Relaxed structures from a DFT study of O on As's site at the As core of the 30° Shockley partial in GaAs (F-43m)

They can include metastable forms and reference structures, such as a clean host or a free molecule. Learned potentials proposed many of the starting structures, and made any amorphous part.

The defect in the dipole's cell (As287Ga288O, charge -1), relaxed in r2SCAN:
576
Lattice="21.4436 -19.6645 0.9696 20.3312 19.6645 -0.8532 0 0 16.0337" pbc="T T T"
As 12.494 9.403 -0.363
Ga 28.742 10.275 -0.278
As 17.184 6.122 -0.187
As 24.158 6.135 -0.152
Ga 19.505 6.935 -0.152
Ga 26.465 6.963 -0.203
As 19.483 9.39 -0.163
As 26.439 9.42 -0.204
Ga 14.826 10.214 -0.235
Ga 21.8 10.207 -0.154
As 14.854 12.676 -0.206
Ga 17.243 3.667 -0.123
Ga 24.222 3.681 -0.1
As 21.803 12.661 -0.117
Ga 17.186 13.489 -0.13
Ga 24.115 13.482 -0.141
As 24.145 15.933 -0.066
As 17.254 15.944 -0.043
Ga 19.588 16.776 -0.014
As 12.779 -0.395 0.11
Ga 15.109 0.403 0.058
Ga 26.862 -2.857 0.233
Ga 13.245 -2.749 0.226
As 31.644 -3.585 0.393
Ga 31.623 -6.068 0.493
Ga 10.581 -5.87 0.521
As 8.373 -6.941 0.616
O 10.317 -3.909 0.552
Ga 6.121 -2.921 0.738
Ga 34.001 -2.805 0.862
As 6.284 -0.458 0.87
Ga 4.02 0.413 0.953
As 41.212 -0.425 1.108
Ga 38.928 0.413 1.166
As 4.245 2.869 1.205
As 34.16 -0.361 1.281
Ga 6.61 3.654 1.281
As 6.647 6.122 1.371
Ga 34.486 3.759 1.506
As 34.523 6.204 1.535
Ga 8.987 6.919 1.549
Ga 11.327 10.25 1.614
As 11.388 2.779 1.673
As 32.188 3.003 1.675
As 13.676 6.108 1.718
Ga 29.908 7.014 1.673
As 29.884 9.456 1.7
Ga 13.708 3.641 1.799
Ga 27.68 3.688 1.849
As 27.623 6.146 1.791
Ga 16.003 6.933 1.803
As 15.994 9.394 1.783
As 22.954 9.384 1.846
Ga 18.319 10.21 1.839
Ga 25.262 10.199 1.812
As 18.427 2.854 1.903
As 25.384 2.86 1.908
Ga 20.739 3.668 1.915
As 20.675 6.12 1.859
Ga 22.987 6.934 1.853
As 25.238 12.641 1.853
As 18.337 12.668 1.877
Ga 20.659 13.489 1.898
As 23.223 -0.419 2.042
As 30.043 -0.406 1.952
Ga 18.569 0.406 2.043
Ga 25.522 0.407 2.005
As 20.716 15.944 1.984
Ga 23.036 16.779 1.967
As 16.268 -0.408 2.083
Ga 11.542 0.345 2.108
As 18.73 -16.787 2.211
Ga 21.047 -15.961 2.178
As 21.044 -3.686 2.183
Ga 16.388 -2.854 2.182
Ga 23.357 -2.87 2.186
As 21.109 -13.504 2.253
Ga 16.498 -12.664 2.312
Ga 23.432 -12.689 2.263
As 16.502 -10.214 2.333
As 23.452 -10.231 2.288
Ga 18.812 -9.405 2.288
Ga 25.779 -9.422 2.332
As 18.79 -6.952 2.268
As 25.77 -6.962 2.303
Ga 14.134 -6.162 2.324
Ga 21.104 -6.139 2.252
As 14.057 -3.704 2.289
As 28.053 -3.679 2.281
Ga 9.574 -3.084 2.266
Ga 30.374 -2.82 2.319
Ga 11.84 -9.353 2.418
As 11.801 -6.875 2.428
Ga 28.095 -6.137 2.375
Ga 32.168 0.661 2.375
As 30.45 -10.265 2.48
As 32.793 -6.935 2.534
Ga 7.199 -6.207 2.646
As 7.259 -3.787 2.681
Ga 35.134 -6.149 2.757
As 35.191 -3.69 2.845
Ga 37.549 -2.888 2.941
Ga 7.517 0.338 2.858
As 9.631 -0.771 2.996
As 2.862 -0.421 2.955
Ga 0.572 0.415 3.023
As 37.784 -0.433 3.152
Ga 35.503 0.371 3.248
As 7.778 2.792 3.287
As 35.614 2.863 3.459
Ga 33.366 7.032 3.544
Ga 10.141 3.57 3.602
As 10.158 6.061 3.59
As 12.491 9.4 3.646
Ga 31.083 3.858 3.689
As 31.047 6.275 3.68
Ga 12.483 6.921 3.695
Ga 28.727 10.228 3.733
As 14.929 2.839 3.837
As 28.841 2.868 3.84
As 17.187 6.124 3.822
Ga 26.461 6.948 3.804
As 19.486 9.393 3.845
As 26.425 9.395 3.804
Ga 14.822 10.217 3.775
As 14.845 12.682 3.806
As 21.914 2.851 3.929
Ga 17.243 3.67 3.888
Ga 24.216 3.67 3.907
As 24.155 6.123 3.854
Ga 19.508 6.938 3.857
Ga 21.804 10.211 3.855
As 21.809 12.666 3.893
Ga 17.178 13.49 3.885
Ga 24.121 13.49 3.873
As 24.192 15.945 3.937
As 19.759 -0.416 4.047
Ga 22.056 0.4 4.032
Ga 28.915 0.385 3.976
As 17.237 15.947 3.979
Ga 19.569 16.777 4.002
As 26.63 -0.42 4.052
Ga 15.098 0.391 4.093
As 22.191 -16.786 4.174
Ga 17.579 -15.962 4.232
Ga 24.526 -15.967 4.184
As 17.551 -3.688 4.192
As 24.532 -3.694 4.214
Ga 19.862 -2.866 4.165
Ga 26.85 -2.866 4.249
As 12.809 -0.421 4.15
As 17.639 -13.502 4.298
As 24.589 -13.507 4.268
Ga 19.952 -12.685 4.264
Ga 26.925 -12.7 4.332
As 19.966 -10.228 4.289
Ga 15.336 -9.401 4.341
Ga 22.284 -9.414 4.288
As 15.31 -6.952 4.322
As 22.267 -6.959 4.266
Ga 17.618 -6.139 4.263
Ga 24.589 -6.149 4.291
Ga 12.894 -2.863 4.306
As 13.021 -10.185 4.403
As 26.953 -10.234 4.351
As 29.298 -6.937 4.406
As 10.646 -3.785 4.428
As 31.66 -3.583 4.398
Ga 29.286 -9.413 4.457
Ga 10.709 -6.2 4.529
Ga 31.628 -6.067 4.499
As 8.391 -7.002 4.615
Ga 6.183 -2.882 4.737
Ga 34.041 -2.841 4.855
As 6.309 -0.421 4.876
Ga 32.252 0.657 4.859
Ga 4.027 0.41 4.979
As 41.164 -0.421 5.125
Ga 38.874 0.416 5.201
As 4.237 2.869 5.216
As 34.373 -0.425 5.277
Ga 6.597 3.661 5.273
As 6.644 6.127 5.374
Ga 34.505 3.769 5.477
As 34.525 6.213 5.528
As 32.225 2.983 5.638
Ga 8.984 6.92 5.554
Ga 11.325 10.252 5.622
As 11.377 2.766 5.693
As 13.673 6.102 5.727
Ga 29.899 7.007 5.716
As 29.887 9.439 5.723
Ga 13.71 3.633 5.801
Ga 27.669 3.684 5.828
As 27.614 6.138 5.802
Ga 16.002 6.931 5.809
As 15.994 9.391 5.789
Ga 18.32 10.207 5.846
Ga 25.267 10.2 5.82
As 30.241 -0.348 5.947
As 18.44 2.856 5.908
As 25.374 2.855 5.917
Ga 20.748 3.671 5.923
As 20.68 6.123 5.866
Ga 22.992 6.936 5.858
As 22.958 9.387 5.854
As 25.259 12.647 5.858
As 18.339 12.664 5.883
Ga 20.659 13.487 5.906
Ga 18.614 0.408 6.042
Ga 25.484 0.401 6.041
As 20.723 15.942 5.983
Ga 23.045 16.777 5.964
As 16.336 -0.424 6.064
As 23.196 -0.424 6.064
As 18.715 -16.783 6.224
Ga 21.036 -15.959 6.189
As 21.03 -3.688 6.186
Ga 16.401 -2.873 6.2
Ga 23.345 -2.875 6.193
Ga 11.617 0.343 6.191
As 21.102 -13.501 6.262
Ga 16.5 -12.661 6.314
Ga 23.426 -12.685 6.271
As 16.496 -10.211 6.337
As 23.45 -10.226 6.297
Ga 18.807 -9.403 6.294
Ga 25.779 -9.415 6.343
As 18.782 -6.951 6.273
As 25.775 -6.953 6.312
Ga 14.158 -6.162 6.343
Ga 21.095 -6.14 6.259
As 14.112 -3.714 6.262
As 28.075 -3.66 6.285
Ga 30.401 -2.782 6.317
Ga 28.104 -6.123 6.381
As 30.449 -10.265 6.488
Ga 11.881 -9.465 6.457
As 11.882 -7.042 6.473
As 32.788 -6.934 6.544
Ga 7.233 -6.212 6.64
Ga 9.543 -3.035 6.562
As 7.237 -3.777 6.721
Ga 35.128 -6.146 6.776
As 35.176 -3.686 6.88
Ga 37.528 -2.873 6.963
As 2.833 -0.421 6.95
Ga 0.558 0.419 7.013
Ga 7.345 0.404 6.961
As 9.522 -0.645 7.226
As 37.699 -0.41 7.2
Ga 35.405 0.459 7.334
As 7.758 2.832 7.299
As 35.59 2.923 7.482
Ga 10.149 3.582 7.619
As 10.154 6.069 7.598
Ga 33.376 6.98 7.571
Ga 31.082 3.731 7.677
As 31.068 6.18 7.681
Ga 12.484 6.925 7.701
As 12.492 9.402 7.653
Ga 28.723 10.231 7.738
As 14.947 2.847 7.839
As 28.811 2.884 7.84
As 17.194 6.131 7.828
Ga 26.456 6.941 7.814
As 26.427 9.39 7.813
Ga 14.825 10.214 7.782
As 14.852 12.676 7.811
Ga 28.997 0.44 7.912
As 21.916 2.852 7.94
Ga 17.258 3.678 7.89
Ga 24.219 3.673 7.917
As 24.151 6.124 7.865
Ga 19.513 6.942 7.864
As 19.488 9.396 7.854
Ga 21.804 10.211 7.863
As 21.81 12.665 7.901
Ga 17.183 13.489 7.888
Ga 24.123 13.482 7.877
As 26.696 -0.41 8.031
As 17.255 15.945 7.975
As 24.159 15.934 7.955
Ga 19.59 16.777 8.008
As 12.961 -0.462 8.11
As 19.753 -0.417 8.072
Ga 15.206 0.406 8.052
Ga 22.044 0.4 8.056
As 22.187 -16.784 8.18
Ga 17.575 -15.952 8.248
Ga 24.52 -15.959 8.192
As 17.567 -3.692 8.21
As 24.536 -3.687 8.218
Ga 19.868 -2.868 8.183
Ga 26.857 -2.859 8.248
As 17.631 -13.493 8.311
As 24.586 -13.502 8.275
Ga 19.946 -12.68 8.275
Ga 26.924 -12.705 8.342
As 19.961 -10.222 8.298
Ga 22.281 -9.411 8.297
As 15.322 -6.965 8.342
As 22.265 -6.954 8.273
Ga 17.624 -6.143 8.282
Ga 24.589 -6.144 8.298
Ga 12.977 -2.92 8.282
As 26.951 -10.237 8.36
Ga 15.339 -9.415 8.357
As 29.293 -6.938 8.415
As 31.643 -3.583 8.41
As 13.039 -10.246 8.452
Ga 29.284 -9.414 8.464
Ga 10.73 -6.295 8.496
Ga 31.622 -6.066 8.51
As 10.748 -3.892 8.496
As 8.392 -7.003 8.625
Ga 6.131 -2.895 8.758
Ga 34 -2.802 8.878
As 6.155 -0.428 8.914
Ga 3.911 0.431 8.999
As 41.192 -0.423 9.126
Ga 38.913 0.416 9.183
As 4.222 2.878 9.228
As 34.162 -0.357 9.298
Ga 6.593 3.662 9.3
As 6.639 6.128 9.392
Ga 34.485 3.765 9.536
As 34.517 6.211 9.577
Ga 8.983 6.92 9.567
Ga 11.326 10.251 9.63
As 11.428 2.799 9.687
As 32.187 3.004 9.696
As 13.688 6.126 9.731
Ga 29.905 7 9.692
As 29.89 9.435 9.717
As 9.585 -0.648 9.801
Ga 13.74 3.666 9.802
As 27.62 6.135 9.81
Ga 16.014 6.944 9.817
As 16 9.402 9.799
Ga 25.272 10.209 9.826
As 18.438 2.858 9.918
As 25.381 2.856 9.926
Ga 20.747 3.674 9.931
Ga 27.678 3.681 9.867
As 20.681 6.126 9.876
Ga 22.993 6.94 9.87
As 22.962 9.392 9.862
Ga 18.325 10.215 9.855
As 18.339 12.672 9.893
As 25.271 12.658 9.862
Ga 20.661 13.491 9.914
As 30.043 -0.404 9.971
Ga 25.52 0.403 10.026
As 20.728 15.945 10.004
Ga 23.054 16.776 9.996
As 16.317 -0.419 10.091
As 23.221 -0.42 10.066
Ga 11.771 0.378 10.053
Ga 18.599 0.41 10.065
As 18.723 -16.784 10.228
Ga 21.038 -15.957 10.198
As 21.044 -3.686 10.199
Ga 16.411 -2.869 10.21
Ga 23.356 -2.872 10.203
As 21.103 -13.5 10.27
Ga 16.493 -12.662 10.335
Ga 23.426 -12.686 10.282
As 23.447 -10.228 10.305
Ga 18.807 -9.404 10.31
As 18.785 -6.952 10.291
As 25.767 -6.962 10.321
Ga 21.099 -6.139 10.273
As 14.126 -3.716 10.292
As 28.05 -3.679 10.297
Ga 30.371 -2.819 10.336
As 16.495 -10.212 10.359
Ga 25.776 -9.421 10.352
Ga 14.159 -6.164 10.353
Ga 28.092 -6.136 10.392
Ga 32.169 0.662 10.395
As 30.448 -10.264 10.496
Ga 11.882 -9.458 10.479
As 11.879 -7.032 10.495
As 32.791 -6.935 10.55
Ga 9.591 -3.025 10.505
Ga 7.245 -6.191 10.652
As 7.272 -3.75 10.719
Ga 35.132 -6.148 10.774
Ga 7.499 0.367 10.84
As 35.19 -3.689 10.86
Ga 37.547 -2.887 10.958
As 2.805 -0.424 10.993
Ga 0.531 0.418 11.051
As 37.782 -0.433 11.174
Ga 35.502 0.371 11.269
As 7.806 2.801 11.292
As 35.614 2.862 11.483
Ga 10.175 3.577 11.62
As 10.163 6.066 11.601
Ga 33.365 7.038 11.605
Ga 31.083 3.86 11.711
As 31.047 6.277 11.704
Ga 12.489 6.927 11.709
As 12.493 9.404 11.662
Ga 28.731 10.236 11.738
As 14.937 2.853 11.848
As 17.193 6.13 11.837
Ga 26.463 6.952 11.819
As 26.43 9.401 11.819
Ga 14.824 10.22 11.791
As 14.846 12.684 11.822
As 21.915 2.855 11.948
As 28.842 2.869 11.861
Ga 17.253 3.676 11.9
Ga 24.218 3.673 11.924
As 24.158 6.126 11.872
Ga 19.513 6.943 11.873
As 19.492 9.398 11.861
Ga 21.809 10.217 11.87
As 21.819 12.673 11.905
Ga 17.179 13.491 11.901
Ga 24.133 13.501 11.878
Ga 28.915 0.386 11.996
As 17.238 15.947 11.994
As 24.229 15.955 11.97
Ga 19.57 16.777 12.018
As 12.836 -0.433 12.124
As 19.757 -0.414 12.082
As 26.631 -0.42 12.072
Ga 15.115 0.406 12.053
Ga 22.055 0.404 12.059
As 22.183 -16.784 12.193
Ga 24.519 -15.959 12.21
As 17.581 -3.687 12.215
As 24.532 -3.693 12.232
Ga 19.882 -2.864 12.193
Ga 17.577 -15.961 12.253
As 17.638 -13.501 12.319
As 24.585 -13.502 12.287
Ga 19.951 -12.685 12.285
As 19.966 -10.227 12.309
Ga 22.284 -9.414 12.308
As 22.268 -6.958 12.284
Ga 17.622 -6.139 12.298
Ga 24.589 -6.147 12.31
Ga 12.924 -2.883 12.26
Ga 26.85 -2.865 12.267
Ga 26.925 -12.706 12.359
As 26.953 -10.237 12.37
Ga 15.336 -9.398 12.375
As 15.313 -6.951 12.363
As 29.297 -6.937 12.422
As 31.658 -3.583 12.415
As 13.02 -10.177 12.504
Ga 29.285 -9.414 12.474
Ga 10.716 -6.184 12.483
Ga 31.627 -6.068 12.516
As 8.401 -6.991 12.632
As 10.683 -3.764 12.596
Ga 6.232 -2.859 12.781
Ga 34.039 -2.843 12.872
As 6.342 -0.402 12.895
Ga 32.252 0.656 12.879
Ga 4.046 0.404 12.962
As 41.157 -0.423 13.16
Ga 38.87 0.414 13.228
As 4.246 2.864 13.227
As 34.372 -0.428 13.297
Ga 6.616 3.629 13.304
As 6.653 6.106 13.393
Ga 34.507 3.764 13.504
As 34.531 6.208 13.567
Ga 8.988 6.917 13.571
Ga 11.326 10.251 13.639
As 11.392 2.78 13.705
As 32.226 2.982 13.658
As 13.678 6.111 13.742
Ga 29.905 7.029 13.734
As 29.885 9.471 13.742
Ga 13.711 3.644 13.811
Ga 27.672 3.695 13.846
As 27.62 6.154 13.819
Ga 16.005 6.935 13.824
As 15.996 9.395 13.805
Ga 25.266 10.202 13.834
As 18.433 2.859 13.927
As 25.378 2.862 13.935
Ga 20.745 3.672 13.942
As 20.679 6.123 13.885
Ga 22.991 6.937 13.876
As 22.958 9.387 13.871
Ga 18.322 10.209 13.862
As 25.246 12.646 13.869
As 18.342 12.665 13.898
Ga 20.663 13.489 13.918
As 30.242 -0.348 13.965
As 20.725 15.943 13.996
Ga 23.047 16.78 13.974
As 9.49 -0.807 14.071
As 16.275 -0.405 14.09
As 23.198 -0.421 14.086
Ga 11.578 0.34 14.085
Ga 18.577 0.412 14.065
Ga 25.486 0.407 14.061
As 18.717 -16.785 14.242
Ga 21.037 -15.96 14.21
As 14.137 -3.704 14.243
As 21.041 -3.686 14.214
Ga 23.353 -2.871 14.216
Ga 16.442 -2.848 14.211
As 21.104 -13.503 14.281
Ga 16.504 -12.66 14.338
Ga 23.428 -12.685 14.293
As 23.453 -10.226 14.315
Ga 18.813 -9.405 14.318
As 18.79 -6.952 14.299
As 25.778 -6.954 14.329
Ga 21.103 -6.139 14.281
As 28.076 -3.66 14.303
Ga 30.401 -2.783 14.335
As 16.502 -10.211 14.363
Ga 25.782 -9.415 14.361
Ga 14.139 -6.157 14.376
Ga 28.106 -6.124 14.399
As 30.45 -10.267 14.503
Ga 11.842 -9.333 14.526
As 32.788 -6.935 14.561
As 11.8 -6.849 14.564
Ga 7.209 -6.208 14.652
Ga 35.128 -6.147 14.793
As 7.288 -3.787 14.775
As 35.175 -3.687 14.896
Ga 9.634 -3.074 14.874
Ga 37.528 -2.876 14.978
As 2.873 -0.421 14.96
Ga 7.582 0.341 14.987
Ga 0.589 0.415 15.032
As 37.701 -0.415 15.224
As 7.795 2.801 15.326
Ga 35.408 0.45 15.354
As 35.597 2.91 15.499
Ga 10.152 3.588 15.634
As 10.161 6.073 15.612
Ga 33.366 7.012 15.587
Ga 31.084 3.739 15.694
As 31.067 6.193 15.698
Ga 12.487 6.926 15.719
Ga 29 0.445 15.929
As 14.92 2.846 15.86
As 28.813 2.891 15.857
As 26.701 -0.408 16.047
As 21.917 2.857 15.958
As 19.735 -0.413 16.087
Ga 22.034 0.405 16.072
As 22.198 -16.786 16.195
Ga 24.534 -15.967 16.207
As 17.565 -3.684 16.232
As 24.542 -3.686 16.238
Ga 19.872 -2.862 16.204
Ga 17.579 -15.956 16.266
As 17.639 -13.498 16.328
As 24.593 -13.508 16.291
Ga 19.953 -12.684 16.293
As 19.97 -10.226 16.316
Ga 22.288 -9.412 16.315
As 22.274 -6.955 16.291
Ga 17.626 -6.138 16.299
Ga 24.595 -6.142 16.316
Ga 26.932 -12.712 16.356
As 26.955 -10.242 16.375
Ga 15.339 -9.405 16.376
As 15.318 -6.954 16.361
As 29.295 -6.94 16.432
As 13.025 -10.197 16.468
Ga 29.286 -9.417 16.481
